Relaxed structures from a DFT study of CCN adsorbed on Si-terminated CoSi2(111)

They can include metastable forms and reference structures, such as a clean host or a free molecule. Learned potentials proposed many of the starting structures, and made any amorphous part.

A slab (C2Co36NSi72), relaxed in rev-vdW-DF2 with the first 54 atoms held:
111
Lattice="11.3475 0 0 -5.6737 9.8272 0 0 0 25" pbc="T T F"
Si 0 2.184 6
Si 3.783 2.184 6
Si 7.565 2.184 6
Si -1.891 5.46 6
Si 1.891 5.46 6
Si 5.674 5.46 6
Si -3.782 8.735 6
Si 0 8.735 6
Si 3.783 8.735 6
Co 1.891 1.092 6.772
Co 5.674 1.092 6.772
Co 9.456 1.092 6.772
Co 0 4.368 6.772
Co 3.783 4.368 6.772
Co 7.565 4.368 6.772
Co -1.891 7.643 6.772
Co 1.891 7.643 6.772
Co 5.674 7.643 6.772
Si 0 0 7.544
Si 3.783 0 7.544
Si 7.565 0 7.544
Si -1.891 3.276 7.544
Si 1.891 3.276 7.544
Si 5.674 3.276 7.544
Si -3.783 6.552 7.544
Si 0 6.552 7.544
Si 3.783 6.552 7.544
Si 1.891 1.092 9.088
Si 5.674 1.092 9.088
Si 9.456 1.092 9.088
Si 0 4.368 9.088
Si 3.783 4.368 9.088
Si 7.565 4.368 9.088
Si -1.891 7.643 9.088
Si 1.891 7.643 9.088
Si 5.674 7.643 9.088
Co 0 0 9.861
Co 3.783 0 9.861
Co 7.565 0 9.861
Co -1.891 3.276 9.861
Co 1.891 3.276 9.861
Co 5.674 3.276 9.861
Co -3.783 6.552 9.861
Co 0 6.552 9.861
Co 3.783 6.552 9.861
Si 0 2.184 10.633
Si 3.783 2.184 10.633
Si 7.565 2.184 10.633
Si -1.891 5.46 10.633
Si 1.891 5.46 10.633
Si 5.674 5.46 10.633
Si -3.782 8.735 10.633
Si 0 8.735 10.633
Si 3.783 8.735 10.633
Si -1.859 3.251 12.186
Si 1.924 3.256 12.182
Si 5.713 3.258 12.192
Si -3.752 6.533 12.184
Si 0.037 6.535 12.186
Si 3.825 6.556 12.199
Si -1.857 9.801 12.192
Si 1.924 9.808 12.198
Si 5.691 9.787 12.199
Co 0.02 2.138 12.929
Co 3.819 2.162 12.94
Co 7.601 2.167 12.95
Co -1.871 5.447 12.917
Co 1.941 5.465 12.929
Co 5.71 5.451 12.932
Co -3.757 8.708 12.932
Co 0.032 8.712 12.95
Co 3.791 8.73 12.994
Si 0.036 4.346 13.624
Si 1.912 1.072 13.681
Si 5.709 1.071 13.713
Si 3.81 4.359 13.681
Si 7.593 4.358 13.707
Si -1.869 7.624 13.707
Si 5.69 7.633 13.727
Si 9.479 1.093 13.773
Si 1.901 7.622 13.773
Si -1.854 5.437 15.2
Si 5.721 5.451 15.247
Si -3.752 8.697 15.247
Si 3.847 2.146 15.251
Si 0.042 2.158 15.262
Si 7.58 2.171 15.262
Si 1.934 5.434 15.262
Si 0.018 8.727 15.262
Si 3.756 8.75 15.327
Co 0.095 4.312 15.858
Co 1.929 1.05 15.965
Co 5.716 1.067 16.025
Co 3.837 4.355 15.966
Co 7.612 4.361 16.012
Co -1.862 7.604 16.012
Co 5.674 7.642 16.032
Co 9.484 1.177 16.123
Co 1.83 7.575 16.123
Si 2.043 3.187 16.718
Si 5.709 3.28 16.677
Si -3.772 6.544 16.694
Si 3.798 6.528 16.685
Si -5.647 9.824 16.685
Si -1.878 9.793 16.677
Si 1.921 9.809 16.744
Si -1.856 3.453 16.913
Si -0.137 6.43 16.913
C -0.527 4.671 17.769
C 0.578 4.032 18.215
N 1.614 3.433 18.502

A slab (C2Co36NSi72), relaxed in rev-vdW-DF2 with the first 54 atoms held:
111
Lattice="11.3475 0 0 -5.6737 9.8272 0 0 0 25" pbc="T T F"
Si 0 2.184 6
Si 3.783 2.184 6
Si 7.565 2.184 6
Si -1.891 5.46 6
Si 1.891 5.46 6
Si 5.674 5.46 6
Si -3.782 8.735 6
Si 0 8.735 6
Si 3.783 8.735 6
Co 1.891 1.092 6.772
Co 5.674 1.092 6.772
Co 9.456 1.092 6.772
Co 0 4.368 6.772
Co 3.783 4.368 6.772
Co 7.565 4.368 6.772
Co -1.891 7.643 6.772
Co 1.891 7.643 6.772
Co 5.674 7.643 6.772
Si 0 0 7.544
Si 3.783 0 7.544
Si 7.565 0 7.544
Si -1.891 3.276 7.544
Si 1.891 3.276 7.544
Si 5.674 3.276 7.544
Si -3.783 6.552 7.544
Si 0 6.552 7.544
Si 3.783 6.552 7.544
Si 1.891 1.092 9.088
Si 5.674 1.092 9.088
Si 9.456 1.092 9.088
Si 0 4.368 9.088
Si 3.783 4.368 9.088
Si 7.565 4.368 9.088
Si -1.891 7.643 9.088
Si 1.891 7.643 9.088
Si 5.674 7.643 9.088
Co 0 0 9.861
Co 3.783 0 9.861
Co 7.565 0 9.861
Co -1.891 3.276 9.861
Co 1.891 3.276 9.861
Co 5.674 3.276 9.861
Co -3.783 6.552 9.861
Co 0 6.552 9.861
Co 3.783 6.552 9.861
Si 0 2.184 10.633
Si 3.783 2.184 10.633
Si 7.565 2.184 10.633
Si -1.891 5.46 10.633
Si 1.891 5.46 10.633
Si 5.674 5.46 10.633
Si -3.782 8.735 10.633
Si 0 8.735 10.633
Si 3.783 8.735 10.633
Si -1.858 3.264 12.185
Si 1.916 3.262 12.184
Si 5.704 3.263 12.19
Si -3.743 6.538 12.191
Si 0.03 6.526 12.197
Si 3.804 6.541 12.195
Si -5.645 9.82 12.196
Si -1.862 9.809 12.188
Si 1.923 9.811 12.19
Co 0.022 2.18 12.95
Co 3.808 2.167 12.935
Co 7.596 2.17 12.937
Co -1.864 5.439 12.95
Co 5.702 5.456 12.92
Co -3.753 8.724 12.94
Co 0.026 8.72 12.932
Co 3.809 8.727 12.949
Co 1.917 5.442 12.955
Si 1.907 1.087 13.692
Si 5.696 1.077 13.692
Si 9.479 1.091 13.717
Si 3.805 4.355 13.692
Si 7.583 4.356 13.7
Si -1.867 7.626 13.708
Si 1.91 7.629 13.713
Si 5.696 7.636 13.709
Si 0.027 4.359 13.752
Si 3.829 2.165 15.243
Si 7.562 2.159 15.236
Si 5.706 5.456 15.225
Si 0.025 8.726 15.239
Si 0.024 2.201 15.257
Si -1.875 5.421 15.26
Si 1.896 5.424 15.294
Si -3.756 8.726 15.255
Si 3.804 8.735 15.264
Co 1.902 1.097 15.981
Co 5.694 1.068 16.002
Co 9.476 1.12 16.026
Co 3.832 4.368 15.981
Co 7.571 4.353 16.002
Co -1.875 7.615 16.009
Co 1.921 7.631 16.019
Co 5.698 7.629 16.015
Co 0.02 4.366 16.1
Si 5.683 9.805 16.649
Si 5.689 3.265 16.665
Si -3.772 6.537 16.686
Si 3.815 6.542 16.672
Si 0.016 6.614 16.678
Si -1.878 9.803 16.675
Si 1.906 9.815 16.688
Si 2.086 3.243 16.792
Si 9.329 3.258 16.845
C -0.738 3.918 17.938
C 0.461 3.559 18.317
N 1.637 3.188 18.542

A slab (C2Co36NSi72), relaxed in rev-vdW-DF2 with the first 54 atoms held:
111
Lattice="11.3475 0 0 -5.6737 9.8272 0 0 0 25" pbc="T T F"
Si 0 2.184 6
Si 3.783 2.184 6
Si 7.565 2.184 6
Si -1.891 5.46 6
Si 1.891 5.46 6
Si 5.674 5.46 6
Si -3.782 8.735 6
Si 0 8.735 6
Si 3.783 8.735 6
Co 1.891 1.092 6.772
Co 5.674 1.092 6.772
Co 9.456 1.092 6.772
Co 0 4.368 6.772
Co 3.783 4.368 6.772
Co 7.565 4.368 6.772
Co -1.891 7.643 6.772
Co 1.891 7.643 6.772
Co 5.674 7.643 6.772
Si 0 0 7.544
Si 3.783 0 7.544
Si 7.565 0 7.544
Si -1.891 3.276 7.544
Si 1.891 3.276 7.544
Si 5.674 3.276 7.544
Si -3.783 6.552 7.544
Si 0 6.552 7.544
Si 3.783 6.552 7.544
Si 1.891 1.092 9.088
Si 5.674 1.092 9.088
Si 9.456 1.092 9.088
Si 0 4.368 9.088
Si 3.783 4.368 9.088
Si 7.565 4.368 9.088
Si -1.891 7.643 9.088
Si 1.891 7.643 9.088
Si 5.674 7.643 9.088
Co 0 0 9.861
Co 3.783 0 9.861
Co 7.565 0 9.861
Co -1.891 3.276 9.861
Co 1.891 3.276 9.861
Co 5.674 3.276 9.861
Co -3.783 6.552 9.861
Co 0 6.552 9.861
Co 3.783 6.552 9.861
Si 0 2.184 10.633
Si 3.783 2.184 10.633
Si 7.565 2.184 10.633
Si -1.891 5.46 10.633
Si 1.891 5.46 10.633
Si 5.674 5.46 10.633
Si -3.782 8.735 10.633
Si 0 8.735 10.633
Si 3.783 8.735 10.633
Si 7.59 0 12.189
Si -1.882 3.268 12.167
Si 1.909 3.263 12.178
Si 5.688 3.271 12.194
Si -3.754 6.536 12.197
Si 0.01 6.532 12.19
Si 3.797 6.539 12.196
Si -5.649 9.811 12.178
Si -1.875 9.816 12.187
Co 0.013 2.177 12.913
Co 3.79 2.18 12.949
Co 7.577 2.189 12.945
Co 1.894 5.436 12.949
Co 5.695 5.46 12.944
Co 0.021 8.726 12.92
Co 3.808 8.733 12.946
Co -1.873 5.434 12.967
Co -3.766 8.721 12.956
Si 1.933 1.064 13.717
Si 5.683 1.087 13.708
Si 9.459 1.094 13.703
Si 0.008 4.351 13.742
Si 3.796 4.366 13.723
Si 7.573 4.368 13.75
Si -1.873 7.631 13.712
Si 1.905 7.638 13.695
Si 5.687 7.647 13.743
Si 0.092 2.107 15.102
Si 7.574 2.194 15.247
Si 1.871 5.453 15.244
Si 5.68 5.486 15.246
Si 0.02 8.719 15.23
Si 3.785 2.192 15.26
Si -1.861 5.406 15.277
Si -3.77 8.743 15.283
Si 3.777 8.766 15.25
Co 5.69 1.096 16.011
Co 9.493 1.139 16.011
Co 3.816 4.39 16.036
Co -1.87 7.597 16.011
Co 1.902 7.633 15.995
Co 1.917 1.073 16.073
Co 0.03 4.228 16.097
Co 7.522 4.394 16.089
Co 5.681 7.648 16.078
Si 5.647 3.254 16.686
Si 0.028 6.505 16.666
Si -3.772 6.58 16.695
Si 3.773 6.559 16.688
Si -1.806 9.768 16.666
Si 1.903 9.819 16.655
C -0.536 2.435 16.924
Si 9.235 3.371 16.949
Si 2.041 3.468 16.922
Si 5.595 9.69 16.915
C 0.515 1.555 17.578
N 1.742 1.995 17.888

A slab (C2Co36NSi72), relaxed in rev-vdW-DF2 with the first 54 atoms held:
111
Lattice="11.3475 0 0 -5.6737 9.8272 0 0 0 25" pbc="T T F"
Si 0 2.184 6
Si 3.783 2.184 6
Si 7.565 2.184 6
Si -1.891 5.46 6
Si 1.891 5.46 6
Si 5.674 5.46 6
Si -3.782 8.735 6
Si 0 8.735 6
Si 3.783 8.735 6
Co 1.891 1.092 6.772
Co 5.674 1.092 6.772
Co 9.456 1.092 6.772
Co 0 4.368 6.772
Co 3.783 4.368 6.772
Co 7.565 4.368 6.772
Co -1.891 7.643 6.772
Co 1.891 7.643 6.772
Co 5.674 7.643 6.772
Si 0 0 7.544
Si 3.783 0 7.544
Si 7.565 0 7.544
Si -1.891 3.276 7.544
Si 1.891 3.276 7.544
Si 5.674 3.276 7.544
Si -3.783 6.552 7.544
Si 0 6.552 7.544
Si 3.783 6.552 7.544
Si 1.891 1.092 9.088
Si 5.674 1.092 9.088
Si 9.456 1.092 9.088
Si 0 4.368 9.088
Si 3.783 4.368 9.088
Si 7.565 4.368 9.088
Si -1.891 7.643 9.088
Si 1.891 7.643 9.088
Si 5.674 7.643 9.088
Co 0 0 9.861
Co 3.783 0 9.861
Co 7.565 0 9.861
Co -1.891 3.276 9.861
Co 1.891 3.276 9.861
Co 5.674 3.276 9.861
Co -3.783 6.552 9.861
Co 0 6.552 9.861
Co 3.783 6.552 9.861
Si 0 2.184 10.633
Si 3.783 2.184 10.633
Si 7.565 2.184 10.633
Si -1.891 5.46 10.633
Si 1.891 5.46 10.633
Si 5.674 5.46 10.633
Si -3.782 8.735 10.633
Si 0 8.735 10.633
Si 3.783 8.735 10.633
Si 0.028 0.009 12.2
Si -1.85 3.263 12.199
Si 1.91 3.259 12.174
Si 5.707 3.26 12.184
Si -3.735 6.528 12.195
Si 0.023 6.534 12.183
Si 3.804 6.545 12.182
Si -1.884 9.795 12.185
Si 1.922 9.815 12.187
Co 3.8 2.152 12.92
Co 7.596 2.172 12.938
Co 1.894 5.44 12.946
Co 5.71 5.456 12.935
Co -3.777 8.709 12.942
Co 0.014 8.724 12.92
Co 3.813 8.735 12.948
Co 0.035 2.2 12.987
Co -1.844 5.438 12.964
Si 3.801 4.351 13.604
Si 1.91 1.072 13.713
Si 5.701 1.076 13.684
Si 9.486 1.091 13.72
Si 7.597 4.358 13.71
Si -1.877 7.633 13.71
Si 1.909 7.635 13.667
Si 5.678 7.627 13.737
Si 0.027 4.368 13.817
Si 3.834 2.111 15.213
Si 1.962 5.45 15.241
Si 0.003 8.741 15.219
Si 0.051 2.228 15.313
Si 7.596 2.177 15.251
Si -1.831 5.442 15.287
Si 5.72 5.447 15.258
Si -3.806 8.704 15.256
Si 3.796 8.737 15.281
Co 3.849 4.296 15.835
Co 1.896 7.646 15.937
Co 1.91 1.062 16.018
Co 5.711 1.069 15.991
Co 9.507 1.113 16.025
Co 7.614 4.37 16.014
Co -1.904 7.642 16.014
Co 5.635 7.596 16.068
Co 0.061 4.427 16.267
Si 5.708 3.259 16.641
Si 9.443 3.269 16.704
Si 7.553 6.553 16.704
Si -0.011 6.663 16.67
Si -1.867 9.816 16.684
Si 1.919 9.817 16.672
Si 5.688 9.791 16.691
Si 2.043 3.178 16.756
Si 3.743 6.474 16.832
C 1.202 4.337 17.921
C 2.09 5.222 18.342
N 2.963 6.083 18.456

A slab (C2Co36NSi72), relaxed in rev-vdW-DF2 with the first 54 atoms held:
111
Lattice="11.3475 0 0 -5.6737 9.8272 0 0 0 25" pbc="T T F"
Si 0 2.184 6
Si 3.783 2.184 6
Si 7.565 2.184 6
Si -1.891 5.46 6
Si 1.891 5.46 6
Si 5.674 5.46 6
Si -3.782 8.735 6
Si 0 8.735 6
Si 3.783 8.735 6
Co 1.891 1.092 6.772
Co 5.674 1.092 6.772
Co 9.456 1.092 6.772
Co 0 4.368 6.772
Co 3.783 4.368 6.772
Co 7.565 4.368 6.772
Co -1.891 7.643 6.772
Co 1.891 7.643 6.772
Co 5.674 7.643 6.772
Si 0 0 7.544
Si 3.783 0 7.544
Si 7.565 0 7.544
Si -1.891 3.276 7.544
Si 1.891 3.276 7.544
Si 5.674 3.276 7.544
Si -3.783 6.552 7.544
Si 0 6.552 7.544
Si 3.783 6.552 7.544
Si 1.891 1.092 9.088
Si 5.674 1.092 9.088
Si 9.456 1.092 9.088
Si 0 4.368 9.088
Si 3.783 4.368 9.088
Si 7.565 4.368 9.088
Si -1.891 7.643 9.088
Si 1.891 7.643 9.088
Si 5.674 7.643 9.088
Co 0 0 9.861
Co 3.783 0 9.861
Co 7.565 0 9.861
Co -1.891 3.276 9.861
Co 1.891 3.276 9.861
Co 5.674 3.276 9.861
Co -3.783 6.552 9.861
Co 0 6.552 9.861
Co 3.783 6.552 9.861
Si 0 2.184 10.633
Si 3.783 2.184 10.633
Si 7.565 2.184 10.633
Si -1.891 5.46 10.633
Si 1.891 5.46 10.633
Si 5.674 5.46 10.633
Si -3.782 8.735 10.633
Si 0 8.735 10.633
Si 3.783 8.735 10.633
Si 5.711 3.25 12.193
Si -1.863 3.253 12.19
Si 1.897 3.265 12.196
Si -3.754 6.537 12.183
Si 0.034 6.539 12.191
Si 3.808 6.543 12.185
Si -5.654 9.812 12.188
Si -1.859 9.819 12.191
Si 1.921 9.812 12.181
Co 3.796 2.183 12.928
Co -1.866 5.444 12.923
Co 5.701 5.439 12.925
Co -3.753 8.728 12.923
Co 0.035 8.725 12.948
Co 0.006 2.157 12.963
Co 7.609 2.153 12.959
Co 1.919 5.455 12.955
Co 3.799 8.731 12.951
Si 1.909 1.081 13.717
Si 5.687 1.087 13.694
Si 0.018 4.356 13.713
Si 3.804 4.369 13.718
Si 7.591 4.352 13.7
Si -1.872 7.629 13.693
Si 1.902 7.632 13.744
Si 5.697 7.629 13.684
Si 9.479 1.074 13.797
Si 3.783 2.207 15.234
Si -1.878 5.449 15.23
Si 5.729 5.435 15.223
Si -3.755 8.727 15.225
Si 3.799 8.699 15.213
Si -0.01 2.15 15.288
Si 7.594 2.174 15.261
Si 1.915 5.463 15.274
Si -0.008 8.704 15.252
Co 1.915 1.093 16.026
Co 5.649 1.107 15.984
Co 0.025 4.346 16.015
Co 7.594 4.337 16.012
Co 3.798 4.395 16.035
Co -1.894 7.632 16
Co 5.686 7.63 15.976
Co 1.868 7.647 16.082
Co 9.495 1.041 16.222
Si 7.444 0.084 16.684
Si -1.862 3.329 16.702
Si 1.917 3.277 16.691
Si 5.67 3.289 16.679
Si -0.064 6.505 16.671
Si 7.568 6.537 16.688
Si -5.57 9.769 16.7
Si -1.898 9.818 16.682
Si 3.895 6.51 16.793
C 8.831 0.159 17.954
N 2.907 7.434 17.986
C 3.035 8.692 18.091
